Relaxed structures from a DFT study of Ge on Si's site at the stacking fault (4,1) on (0001) in SiC (P63mc); 4H polytype

They can include metastable forms, forms that only their symmetry keeps from distorting, and reference structures, such as a clean host or a free molecule. Many lattices were held, and may come from another functional. Learned potentials proposed many of the starting structures, and made any amorphous part.

A periodic cell with the fault and a point defect at one site (108 C, 1 Ge and 107 Si atoms), relaxed in r2SCAN:
216
Lattice="9.2277 -5.3276 0 0 10.6552 0 0 0 22.6585" pbc="T T T"
Si 4.614 -2.664 0.003
Si 7.69 -2.664 0.002
Si 0 -0.001 0.002
Si 3.076 -0.001 0.002
Si 6.152 -0.001 0.002
Si 1.538 2.663 0.002
Si 4.614 2.663 0.002
Si 7.69 2.663 0.003
Si 0 5.327 0.003
Si 3.076 5.327 0.002
Si 6.152 5.327 0.002
Si 1.538 7.991 0.002
C 4.614 -2.664 1.895
C 7.69 -2.664 1.895
C 0 0 1.895
C 3.076 0 1.895
C 6.152 0 1.895
C 1.538 2.664 1.895
C 4.614 2.664 1.895
C 7.69 2.664 1.895
C 0 5.328 1.895
C 3.076 5.327 1.895
C 6.152 5.327 1.895
C 1.538 7.991 1.895
Si 6.152 -3.552 2.518
Si 1.538 -0.888 2.518
Si 4.614 -0.888 2.519
Si 7.69 -0.888 2.518
Si 0 1.776 2.519
Si 3.076 1.776 2.518
Si 6.152 1.776 2.518
Si 1.538 4.44 2.519
Si 4.614 4.44 2.518
Si 7.69 4.439 2.518
Si 0 7.103 2.518
Si 3.076 7.103 2.518
C 6.152 -3.552 4.404
C 1.538 -0.888 4.405
C 4.614 -0.888 4.405
C 7.69 -0.888 4.404
C 0 1.776 4.405
C 3.076 1.776 4.405
C 6.152 1.776 4.405
C 1.538 4.44 4.405
C 4.613 4.44 4.405
C 7.689 4.44 4.405
C 0 7.104 4.405
C 3.076 7.104 4.404
Si 7.69 -4.439 5.035
Si 3.076 -1.776 5.035
Si 6.153 -1.776 5.035
Si 1.538 0.888 5.036
Si 4.614 0.888 5.035
Si 7.69 0.888 5.036
Si 0 3.552 5.035
Si 3.076 3.552 5.036
Si 6.151 3.551 5.034
Si 1.538 6.217 5.035
Si 4.614 6.216 5.036
Si 0 8.88 5.035
C 7.69 -4.44 6.928
C 3.076 -1.775 6.928
C 6.154 -1.777 6.926
C 1.538 0.888 6.928
C 4.613 0.888 6.928
C 7.689 0.888 6.929
C 0 3.552 6.928
C 3.075 3.552 6.928
C 6.149 3.551 6.926
C 1.538 6.218 6.926
C 4.613 6.216 6.929
C -0.001 8.88 6.928
Si 4.617 -0.889 7.549
Si 1.538 4.444 7.549
Si 7.686 4.438 7.549
Si 6.152 -3.552 7.553
Si 1.538 -0.888 7.552
Si 7.69 -0.888 7.553
Si 0 1.776 7.552
Si 3.075 1.776 7.553
Si 6.151 1.775 7.552
Si 4.613 4.44 7.553
Si -0.001 7.105 7.552
Si 3.076 7.105 7.552
C 6.153 -3.553 9.44
C 1.538 -0.887 9.441
C 4.62 -0.892 9.432
C 7.691 -0.889 9.44
C 0.001 1.776 9.441
C 3.075 1.776 9.441
C 6.15 1.775 9.44
C 9.227 1.778 9.44
C 1.538 4.447 9.433
C 4.611 4.439 9.44
C 7.683 4.436 9.432
C 3.076 7.106 9.44
Si 4.616 -2.665 10.066
Si 7.691 -2.665 10.068
Si 3.086 -0.006 10.056
Si 6.154 -0.002 10.066
Si 1.538 2.675 10.056
Si 4.613 2.663 10.068
Si 7.687 2.663 10.066
Si 0 5.331 10.066
Si 3.075 5.331 10.066
Si 6.149 5.326 10.066
Si 9.218 5.322 10.056
Si 1.537 7.993 10.067
C 3.133 -0.033 11.932
C 1.538 2.729 11.933
C 9.172 5.295 11.932
C 7.692 -2.665 11.957
C 6.161 -0.003 11.955
C 9.226 0.009 11.955
C 4.612 2.662 11.957
C 7.683 2.658 11.955
C 3.078 5.337 11.955
C 6.143 5.324 11.956
C 1.538 7.994 11.957
C 4.621 7.985 11.955
Si 6.154 -1.778 12.583
Si 9.223 -1.762 12.581
Ge 1.539 0.888 12.583
Si 4.629 0.885 12.581
Si 7.69 0.888 12.582
Si 9.218 3.54 12.581
Si 3.081 3.565 12.581
Si 6.15 3.55 12.583
Si 1.538 6.218 12.583
Si 4.614 6.215 12.582
Si 7.675 6.212 12.581
Si 3.086 8.868 12.581
C 7.691 -4.44 14.471
C 3.076 -1.776 14.471
C 6.152 -1.777 14.471
C 1.539 0.887 14.541
C 4.614 0.887 14.471
C 7.69 0.887 14.471
C 0.001 3.551 14.471
C 3.076 3.551 14.471
C 6.152 3.551 14.472
C 1.538 6.215 14.471
C 4.614 6.215 14.471
C 0.001 8.879 14.471
Si 6.152 -3.553 15.102
Si 9.222 -3.549 15.116
Si 4.614 -0.889 15.103
Si 7.69 -0.889 15.102
Si 3.083 1.778 15.117
Si 6.153 1.775 15.102
Si 1.538 4.439 15.102
Si 4.614 4.44 15.102
Si 7.69 4.439 15.103
Si 0 7.102 15.103
Si 3.076 7.102 15.102
Si 1.538 9.76 15.117
C 6.152 -3.553 16.995
C 9.224 -3.55 17.005
C 4.614 -0.889 16.996
C 7.69 -0.889 16.995
C 3.081 1.777 17.005
C 6.153 1.775 16.996
C 1.539 4.438 16.996
C 4.615 4.439 16.995
C 7.691 4.439 16.996
C 0.001 7.102 16.996
C 3.077 7.102 16.995
C 1.539 9.761 17.005
Si 6.152 -1.777 17.625
Si 1.539 0.887 17.627
Si 4.617 0.887 17.629
Si 7.69 0.887 17.625
Si 0 3.553 17.629
Si 3.078 3.553 17.629
Si 6.153 3.551 17.625
Si 1.539 6.214 17.625
Si 4.614 6.214 17.625
Si 7.689 6.214 17.629
Si 0 8.877 17.629
Si 3.078 8.877 17.629
C 3.077 -1.777 19.521
C 6.153 -1.777 19.518
C 1.538 0.887 19.52
C 4.615 0.886 19.521
C 7.69 0.887 19.518
C 0 3.552 19.52
C 3.076 3.552 19.521
C 6.152 3.551 19.519
C 1.538 6.215 19.519
C 4.614 6.215 19.518
C 7.689 6.214 19.52
C -0.001 8.878 19.521
Si 6.152 -3.553 20.144
Si 1.538 -0.889 20.144
Si 4.615 -0.889 20.144
Si 7.69 -0.889 20.144
Si 0 1.775 20.144
Si 3.077 1.775 20.143
Si 6.153 1.775 20.144
Si 1.538 4.439 20.144
Si 4.615 4.439 20.144
Si 7.69 4.438 20.145
Si 0 7.102 20.144
Si 3.076 7.102 20.144
C 6.152 -3.552 22.03
C 1.538 -0.889 22.03
C 4.614 -0.889 22.03
C 7.69 -0.888 22.03
C 0 1.775 22.03
C 3.076 1.775 22.03
C 6.152 1.776 22.03
C 1.538 4.439 22.031
C 4.614 4.439 22.03
C 7.69 4.439 22.031
C 0 7.103 22.03
C 3.076 7.103 22.03

A periodic cell with the fault and a point defect at one site (108 C, 1 Ge and 107 Si atoms), relaxed in r2SCAN:
216
Lattice="9.2277 -5.3276 0 0 10.6552 0 0 0 22.6585" pbc="T T T"
Si 4.614 -2.664 0.001
Si 7.689 -2.664 0.001
Si 0 0 0.002
Si 3.075 0 0.002
Si 6.152 0 0.001
Si 1.538 2.663 0.001
Si 4.613 2.664 0.001
Si 7.69 2.664 0.002
Si 0 5.328 0.001
Si 3.076 5.327 0.001
Si 6.152 5.328 0.002
Si 1.538 7.991 0.001
C 4.614 -2.664 1.894
C 7.69 -2.664 1.894
C 0 0 1.894
C 3.076 0 1.894
C 6.152 0 1.892
C 1.538 2.664 1.894
C 4.614 2.664 1.894
C 7.69 2.664 1.894
C 0 5.328 1.894
C 3.076 5.328 1.892
C 6.152 5.328 1.894
C 1.538 7.991 1.894
Si 6.152 -3.552 2.518
Si 1.538 -0.888 2.518
Si 4.615 -0.888 2.517
Si 7.69 -0.888 2.516
Si 0 1.776 2.518
Si 3.076 1.776 2.518
Si 6.152 1.775 2.517
Si 1.538 4.44 2.517
Si 4.613 4.44 2.517
Si 7.69 4.44 2.518
Si 0 7.104 2.518
Si 3.076 7.103 2.517
C 6.152 -3.552 4.404
C 1.539 -0.888 4.405
C 4.616 -0.888 4.403
C 7.689 -0.887 4.402
C 0 1.777 4.405
C 3.076 1.776 4.405
C 6.151 1.775 4.403
C 1.539 4.441 4.403
C 4.613 4.44 4.403
C 7.689 4.439 4.405
C 0 7.104 4.405
C 3.077 7.102 4.403
Si 7.69 -4.44 5.035
Si 3.08 -1.778 5.031
Si 6.153 -1.776 5.035
Si 1.538 0.888 5.035
Si 4.614 0.887 5.035
Si 7.69 0.889 5.035
Si 0 3.555 5.031
Si 3.075 3.552 5.035
Si 6.149 3.55 5.031
Si 1.539 6.216 5.035
Si 4.615 6.215 5.035
Si 0 8.88 5.035
C 7.691 -4.44 6.929
C 3.083 -1.78 6.921
C 6.154 -1.776 6.928
C 1.538 0.888 6.929
C 4.613 0.886 6.928
C 7.689 0.89 6.928
C 6.145 3.548 6.921
C 0 3.56 6.921
C 3.074 3.551 6.929
C 1.539 6.217 6.928
C 4.615 6.214 6.928
C 0 8.88 6.929
Si 1.548 -0.894 7.542
Si 0 1.787 7.542
Si 7.68 4.434 7.542
Si 6.153 -3.552 7.553
Si 4.617 -0.889 7.552
Si 7.69 -0.885 7.552
Si 3.075 1.775 7.554
Si 6.149 1.774 7.552
Si 1.538 4.443 7.552
Si 4.611 4.438 7.552
Si 0 7.105 7.553
Si 3.079 7.102 7.552
C 6.154 -3.553 9.442
C 1.594 -0.921 9.418
C 4.623 -0.891 9.441
C 7.688 -0.879 9.441
C 0 1.841 9.418
C 3.074 1.775 9.442
C 6.144 1.77 9.441
C 1.54 4.449 9.441
C 4.604 4.436 9.441
C 7.633 4.407 9.418
C 0 7.106 9.442
C 3.083 7.097 9.441
Si 4.616 -2.665 10.068
Si 7.684 -2.65 10.067
Ge 0 0 10.07
Si 3.09 -0.003 10.067
Si 6.152 0 10.068
Si 1.543 2.678 10.067
Si 4.611 2.662 10.069
Si 7.68 2.652 10.067
Si 0 5.33 10.068
Si 3.076 5.328 10.068
Si 6.137 5.325 10.067
Si 1.547 7.98 10.067
C 4.613 -2.664 11.957
C 7.689 -2.665 11.957
C -0.001 0 12.029
C 3.075 0 11.958
C 6.151 0 11.958
C 1.537 2.663 11.958
C 4.614 2.664 11.958
C 7.689 2.664 11.958
C -0.001 5.327 11.957
C 3.075 5.327 11.958
C 6.151 5.328 11.957
C 1.537 7.991 11.957
Si 7.683 -4.436 12.599
Si 3.075 -1.776 12.584
Si 6.151 -1.776 12.584
Si 1.544 0.891 12.599
Si 4.613 0.888 12.584
Si 7.689 0.887 12.584
Si -0.001 3.551 12.583
Si 3.076 3.551 12.584
Si 6.152 3.552 12.584
Si 1.537 6.215 12.584
Si 4.613 6.216 12.584
Si -0.001 8.872 12.599
C 7.684 -4.437 14.483
C 3.075 -1.776 14.472
C 6.15 -1.776 14.472
C 9.227 -1.777 14.472
C 1.542 0.89 14.483
C 4.613 0.888 14.472
C 7.689 0.887 14.473
C 3.075 3.551 14.472
C 6.151 3.552 14.472
C 1.537 6.215 14.472
C 4.613 6.216 14.472
C -0.001 8.874 14.483
Si 6.148 -3.55 15.108
Si 9.227 -3.551 15.106
Si 1.538 -0.889 15.107
Si 4.612 -0.888 15.103
Si 7.688 -0.889 15.103
Si 3.078 1.777 15.108
Si 6.151 1.775 15.103
Si 1.537 4.439 15.103
Si 4.613 4.44 15.103
Si 7.688 4.439 15.106
Si -0.001 7.1 15.108
Si 3.074 7.103 15.103
C 6.149 -3.551 16.999
C 9.227 -3.552 16.998
C 4.613 -0.888 16.996
C 7.688 -0.889 16.996
C 3.077 1.776 16.999
C 6.151 1.775 16.996
C 1.537 4.439 16.996
C 4.613 4.44 16.996
C 7.688 4.439 16.998
C -0.001 7.101 16.999
C 3.075 7.103 16.996
C 1.537 9.767 16.998
Si 6.15 -1.776 17.626
Si 9.227 -1.776 17.626
Si 1.538 0.888 17.626
Si 4.614 0.888 17.626
Si 7.689 0.887 17.626
Si 3.076 3.552 17.626
Si 6.151 3.551 17.626
Si 9.227 3.551 17.626
Si 1.537 6.214 17.626
Si 4.612 6.215 17.626
Si 7.688 6.215 17.626
Si 3.075 8.879 17.626
C 7.689 -4.44 19.519
C 3.075 -1.776 19.518
C 6.151 -1.776 19.519
C 1.537 0.888 19.518
C 4.614 0.887 19.519
C 7.689 0.888 19.519
C -0.001 3.552 19.518
C 3.075 3.552 19.519
C 6.151 3.551 19.518
C 1.537 6.215 19.519
C 4.613 6.215 19.519
C -0.001 8.879 19.519
Si 6.151 -3.552 20.143
Si 1.537 -0.888 20.143
Si 4.613 -0.888 20.143
Si 7.689 -0.888 20.143
Si -0.001 1.776 20.143
Si 3.075 1.775 20.142
Si 6.151 1.776 20.143
Si 1.537 4.439 20.143
Si 4.613 4.439 20.143
Si 7.689 4.439 20.143
Si -0.001 7.103 20.143
Si 3.075 7.103 20.143
C 6.152 -3.552 22.029
C 1.538 -0.888 22.029
C 4.613 -0.888 22.029
C 7.69 -0.888 22.029
C 0 1.776 22.029
C 3.076 1.776 22.029
C 6.152 1.776 22.029
C 1.537 4.439 22.029
C 4.614 4.44 22.029
C 7.689 4.439 22.029
C 0 7.103 22.029
C 3.076 7.103 22.029

A periodic cell with the fault and a point defect at one site (108 C, 1 Ge and 107 Si atoms), relaxed in r2SCAN:
216
Lattice="9.2277 -5.3276 0 0 10.6552 0 0 0 22.6585" pbc="T T T"
Si 7.69 -2.664 0.003
Si 0 -0.001 0.003
Si 3.076 -0.001 0.003
Si 6.153 -0.001 0.003
Si 1.538 2.663 0.004
Si 4.614 2.663 0.003
Si 7.691 2.663 0.003
Si 0 5.327 0.003
Si 3.076 5.327 0.003
Si 6.153 5.327 0.003
Si 1.539 7.99 0.003
Si 4.614 7.99 0.003
C 4.614 -2.665 1.896
C 7.69 -2.664 1.896
C 0 -0.001 1.896
C 3.076 -0.001 1.896
C 6.152 -0.001 1.896
C 1.538 2.663 1.896
C 4.614 2.663 1.896
C 7.69 2.664 1.896
C 0 5.327 1.896
C 3.076 5.327 1.896
C 6.152 5.327 1.896
C 1.538 7.991 1.896
Si 6.152 -3.552 2.52
Si 1.538 -0.889 2.519
Si 4.614 -0.889 2.519
Si 7.69 -0.888 2.52
Si 0 1.775 2.519
Si 3.076 1.775 2.519
Si 6.152 1.775 2.519
Si 1.538 4.439 2.519
Si 4.614 4.439 2.519
Si 7.69 4.439 2.52
Si 0 7.103 2.52
Si 3.076 7.103 2.52
C 6.152 -3.552 4.406
C 1.538 -0.888 4.406
C 4.614 -0.888 4.406
C 7.69 -0.888 4.406
C 0 1.776 4.406
C 3.076 1.776 4.406
C 6.152 1.776 4.406
C 1.538 4.44 4.406
C 4.614 4.44 4.406
C 7.69 4.439 4.406
C 0 7.103 4.406
C 3.076 7.103 4.406
Si 7.69 -4.44 5.037
Si 3.076 -1.776 5.036
Si 6.152 -1.776 5.037
Si 1.538 0.888 5.036
Si 4.614 0.888 5.036
Si 7.69 0.888 5.037
Si 0 3.552 5.036
Si 3.076 3.552 5.036
Si 6.152 3.551 5.036
Si 1.538 6.216 5.037
Si 4.614 6.215 5.037
Si 0 8.879 5.037
C 7.69 -4.44 6.929
C 3.076 -1.775 6.928
C 6.152 -1.776 6.929
C 1.538 0.888 6.929
C 4.614 0.888 6.929
C 7.69 0.888 6.929
C 0.001 3.552 6.928
C 3.076 3.552 6.929
C 6.151 3.552 6.928
C 1.538 6.216 6.929
C 4.614 6.216 6.929
C 0 8.879 6.929
Si 6.152 -3.552 7.554
Si 1.538 -0.888 7.553
Si 4.614 -0.888 7.552
Si 7.691 -0.889 7.552
Si 0 1.776 7.553
Si 3.076 1.776 7.553
Si 6.152 1.776 7.552
Si 1.538 4.44 7.553
Si 4.614 4.44 7.553
Si 7.689 4.439 7.552
Si 0 7.103 7.554
Si 3.076 7.105 7.552
C 6.152 -3.552 9.441
C 1.538 -0.888 9.44
C 4.615 -0.888 9.44
C 7.692 -0.889 9.438
C 0.001 1.775 9.44
C 3.076 1.776 9.44
C 6.152 1.775 9.44
C 1.539 4.44 9.44
C 4.614 4.44 9.44
C 7.688 4.438 9.438
C 0 7.103 9.441
C 3.076 7.106 9.438
Si 4.614 -2.663 10.066
Si 7.691 -2.665 10.067
Si 3.076 0 10.066
Si 6.155 -0.002 10.063
Si 1.538 2.664 10.066
Si 4.614 2.664 10.066
Si 7.689 2.663 10.067
Si 0.001 5.327 10.066
Si 3.076 5.331 10.063
Si 6.151 5.327 10.067
Si 9.225 5.326 10.063
Si 1.538 7.992 10.067
C 6.159 -0.005 11.947
C 3.077 5.335 11.947
C 9.222 5.323 11.947
C 4.615 -2.662 11.955
C 7.692 -2.666 11.955
C 3.077 0 11.955
C 1.539 2.663 11.955
C 4.614 2.663 11.955
C 7.689 2.662 11.955
C 0.003 5.326 11.955
C 6.15 5.326 11.955
C 1.539 7.993 11.955
Si 3.077 -1.775 12.582
Si 6.155 -1.778 12.58
Si 1.529 0.882 12.569
Si 4.624 0.882 12.57
Si 7.693 0.886 12.58
Si 9.226 3.55 12.58
Si 0.002 3.55 12.582
Si 3.077 3.562 12.57
Si 6.151 3.55 12.582
Si 1.539 6.218 12.58
Si 4.614 6.218 12.58
Si 7.688 6.213 12.58
C 1.482 0.854 14.446
C 4.672 0.854 14.446
C 3.077 3.616 14.446
C 3.077 -1.774 14.471
C 6.16 -1.783 14.469
C 7.7 0.883 14.469
C 0.004 3.549 14.471
C 6.15 3.549 14.471
C 9.221 3.544 14.468
C 1.537 6.224 14.469
C 4.617 6.224 14.469
C 7.681 6.211 14.469
Si 6.153 -3.553 15.1
Si 9.214 -3.557 15.099
Si 4.626 -0.9 15.099
Si 7.694 -0.891 15.101
Ge 3.076 1.774 15.102
Si 6.168 1.771 15.1
Si 7.688 4.437 15.101
Si 1.535 4.453 15.099
Si 4.619 4.453 15.099
Si 0.001 7.102 15.1
Si 3.077 7.106 15.101
Si 1.528 9.755 15.099
C 6.153 -3.553 16.994
C 1.539 -0.889 16.994
C 4.616 -0.889 16.994
C 7.691 -0.89 16.995
C 0.002 1.774 16.994
C 6.153 1.774 16.994
C 1.54 4.438 16.994
C 4.614 4.438 16.994
C 7.69 4.438 16.994
C 0.001 7.102 16.994
C 3.077 7.103 16.995
C 3.077 1.774 17.063
Si 3.077 -1.776 17.625
Si 6.154 -1.778 17.625
Si 1.533 0.883 17.639
Si 4.621 0.883 17.639
Si 7.692 0.886 17.625
Si 0.002 3.55 17.624
Si 6.152 3.55 17.625
Si 3.077 3.558 17.639
Si 1.539 6.215 17.625
Si 4.615 6.215 17.625
Si 7.69 6.214 17.624
Si 0.001 8.878 17.625
C 3.077 -1.776 19.519
C 6.153 -1.778 19.518
C 1.535 0.884 19.528
C 4.619 0.884 19.528
C 7.691 0.886 19.518
C 0.002 3.55 19.518
C 3.077 3.555 19.528
C 6.152 3.55 19.519
C 1.539 6.215 19.518
C 4.615 6.215 19.518
C 7.69 6.214 19.518
C 0.001 8.878 19.518
Si 6.153 -3.553 20.143
Si 9.227 -3.553 20.147
Si 4.616 -0.891 20.146
Si 7.691 -0.89 20.143
Si 3.076 1.775 20.145
Si 6.155 1.775 20.146
Si 1.538 4.44 20.147
Si 4.616 4.44 20.146
Si 7.69 4.438 20.143
Si 0.001 7.102 20.143
Si 3.077 7.103 20.143
Si 1.538 9.764 20.147
C 6.152 -3.553 22.03
C 4.614 -0.89 22.032
C 7.69 -0.889 22.03
C -0.001 1.775 22.032
C 3.076 1.775 22.031
C 6.153 1.776 22.032
C 1.537 4.439 22.032
C 4.615 4.439 22.032
C 7.691 4.439 22.03
C 0.001 7.103 22.03
C 3.076 7.102 22.03
C 1.538 9.765 22.032

A periodic cell with the fault and a point defect at one site (108 C, 1 Ge and 107 Si atoms), relaxed in r2SCAN:
216
Lattice="9.2277 -5.3276 0 0 10.6552 0 0 0 22.6585" pbc="T T T"
Si 7.689 -2.664 -0.002
Si 0 0 -0.001
Si 3.076 0 0
Si 6.152 0 -0.001
Si 1.538 2.663 0
Si 4.614 2.663 0
Si 7.69 2.664 -0.002
Si -0.001 5.327 -0.002
Si 3.076 5.327 -0.001
Si 6.152 5.327 -0.002
Si 1.538 7.991 -0.002
Si 4.613 7.991 -0.002
C 7.688 -2.663 1.89
C 0 -0.001 1.891
C 3.076 0 1.893
C 6.151 0 1.891
C 9.226 0 1.89
C 1.538 2.663 1.893
C 4.613 2.663 1.893
C 7.69 2.664 1.89
C 3.075 5.327 1.891
C 6.152 5.328 1.89
C 1.538 7.989 1.89
C 4.613 7.989 1.89
Si 6.151 -3.552 2.514
Si 9.225 -3.552 2.514
Si 4.614 -0.891 2.513
Si 7.689 -0.888 2.515
Si 3.076 1.775 2.52
Si 6.153 1.776 2.513
Si 1.536 4.44 2.513
Si 4.615 4.441 2.514
Si 7.69 4.44 2.515
Si -0.001 7.103 2.514
Si 3.075 7.102 2.515
Si 1.537 9.765 2.513
C 6.151 -3.552 4.401
C 9.224 -3.551 4.398
C 4.615 -0.892 4.398
C 7.69 -0.888 4.403
C 3.076 1.776 4.412
C 6.155 1.776 4.398
C 1.535 4.442 4.398
C 4.616 4.442 4.398
C 7.689 4.44 4.403
C -0.001 7.103 4.401
C 3.076 7.103 4.403
C 1.537 9.763 4.398
Si 3.076 -1.776 5.032
Si 6.153 -1.778 5.034
Si 1.528 0.882 5.025
Si 4.623 0.882 5.025
Si 7.692 0.887 5.034
Si 9.226 3.55 5.033
Si 0 3.551 5.032
Si 3.076 3.562 5.025
Si 6.151 3.551 5.032
Si 1.537 6.217 5.033
Si 4.615 6.217 5.033
Si 7.687 6.215 5.034
C 3.076 -1.774 6.927
C 6.158 -1.782 6.928
C 1.483 0.856 6.907
C 4.669 0.856 6.907
C 7.699 0.886 6.928
C 9.221 3.545 6.928
C 0.002 3.55 6.927
C 3.076 3.615 6.907
C 6.15 3.551 6.927
C 1.535 6.224 6.928
C 4.616 6.224 6.928
C 7.68 6.213 6.928
Si 6.151 -3.552 7.554
Si 9.213 -3.554 7.552
Si 4.623 -0.899 7.552
Si 7.692 -0.889 7.552
Ge 3.075 1.775 7.561
Si 6.166 1.774 7.552
Si 7.688 4.439 7.553
Si 1.533 4.453 7.552
Si 4.619 4.453 7.552
Si 0 7.104 7.554
Si 3.076 7.105 7.553
Si 1.529 9.756 7.552
C 6.152 -3.551 9.443
C 1.539 -0.888 9.442
C 4.614 -0.888 9.442
C 7.69 -0.888 9.441
C 0.001 1.776 9.442
C 6.152 1.777 9.442
C 1.538 4.439 9.442
C 4.614 4.44 9.442
C 7.69 4.44 9.441
C 0.001 7.104 9.443
C 3.076 7.103 9.442
C 3.076 1.776 9.517
Si 4.614 -2.664 10.069
Si 7.69 -2.663 10.069
Si 0.001 0 10.069
Si 3.076 -0.007 10.085
Si 6.152 0 10.068
Si 1.532 2.668 10.085
Si 4.621 2.668 10.085
Si 7.691 2.665 10.069
Si 0 5.328 10.069
Si 3.076 5.327 10.069
Si 6.153 5.328 10.069
Si 1.539 7.991 10.069
C 4.614 -2.664 11.958
C 7.69 -2.663 11.958
C 0.001 0.001 11.958
C 3.076 -0.005 11.969
C 6.152 0.001 11.957
C 1.533 2.667 11.969
C 4.619 2.667 11.969
C 7.69 2.665 11.958
C 0 5.328 11.958
C 3.076 5.328 11.958
C 6.153 5.328 11.958
C 1.539 7.991 11.958
Si 7.691 -4.439 12.583
Si 6.151 -1.775 12.583
Si 9.225 -1.774 12.589
Si 1.538 0.888 12.588
Si 4.615 0.888 12.587
Si 7.69 0.889 12.583
Si 3.076 3.553 12.587
Si 6.155 3.554 12.589
Si 1.538 6.215 12.584
Si 4.614 6.216 12.583
Si 0.001 8.88 12.583
Si 3.076 8.876 12.589
C 7.69 -4.439 14.471
C 6.152 -1.775 14.471
C 9.226 -1.774 14.475
C 1.538 0.888 14.474
C 4.615 0.888 14.474
C 7.69 0.889 14.471
C 3.076 3.553 14.474
C 6.154 3.553 14.475
C 1.538 6.216 14.472
C 4.614 6.216 14.471
C 0.001 8.88 14.471
C 3.076 8.878 14.475
Si 6.152 -3.551 15.102
Si 1.538 -0.888 15.103
Si 4.614 -0.888 15.103
Si 7.689 -0.887 15.103
Si 0 1.777 15.103
Si 3.076 1.776 15.104
Si 6.153 1.777 15.103
Si 1.538 4.44 15.103
Si 4.615 4.44 15.103
Si 7.691 4.441 15.103
Si 0 7.104 15.102
Si 3.076 7.103 15.103
C 6.152 -3.551 16.994
C 1.538 -0.888 16.995
C 4.614 -0.888 16.995
C 7.689 -0.887 16.995
C 0 1.776 16.995
C 3.076 1.776 16.996
C 6.152 1.776 16.995
C 1.538 4.44 16.995
C 4.614 4.44 16.995
C 7.691 4.44 16.995
C 0 7.104 16.994
C 3.076 7.103 16.995
Si 7.69 -4.439 17.624
Si 3.076 -1.776 17.624
Si 6.152 -1.776 17.624
Si 1.538 0.888 17.625
Si 4.614 0.888 17.624
Si 7.69 0.889 17.624
Si 0 3.552 17.624
Si 3.076 3.552 17.625
Si 6.152 3.552 17.624
Si 1.538 6.216 17.624
Si 4.614 6.216 17.624
Si 0.001 8.88 17.624
C 7.69 -4.44 19.516
C 3.076 -1.776 19.516
C 6.152 -1.776 19.516
C 1.538 0.888 19.517
C 4.614 0.888 19.517
C 7.69 0.888 19.516
C 0 3.552 19.516
C 3.076 3.552 19.517
C 6.152 3.552 19.516
C 1.538 6.215 19.516
C 4.614 6.215 19.516
C 0 8.879 19.516
Si 6.152 -3.552 20.14
Si 1.538 -0.888 20.141
Si 4.614 -0.888 20.141
Si 7.69 -0.888 20.14
Si 0 1.776 20.141
Si 3.076 1.776 20.141
Si 6.152 1.776 20.141
Si 1.538 4.439 20.141
Si 4.614 4.44 20.141
Si 7.69 4.44 20.14
Si 0 7.103 20.14
Si 3.076 7.103 20.14
C 6.152 -3.552 22.026
C 1.538 -0.888 22.027
C 4.614 -0.888 22.027
C 7.689 -0.888 22.026
C 0 1.776 22.027
C 3.076 1.776 22.028
C 6.152 1.776 22.027
C 1.538 4.439 22.027
C 4.614 4.439 22.027
C 7.69 4.44 22.026
C 0 7.103 22.026
C 3.076 7.103 22.026
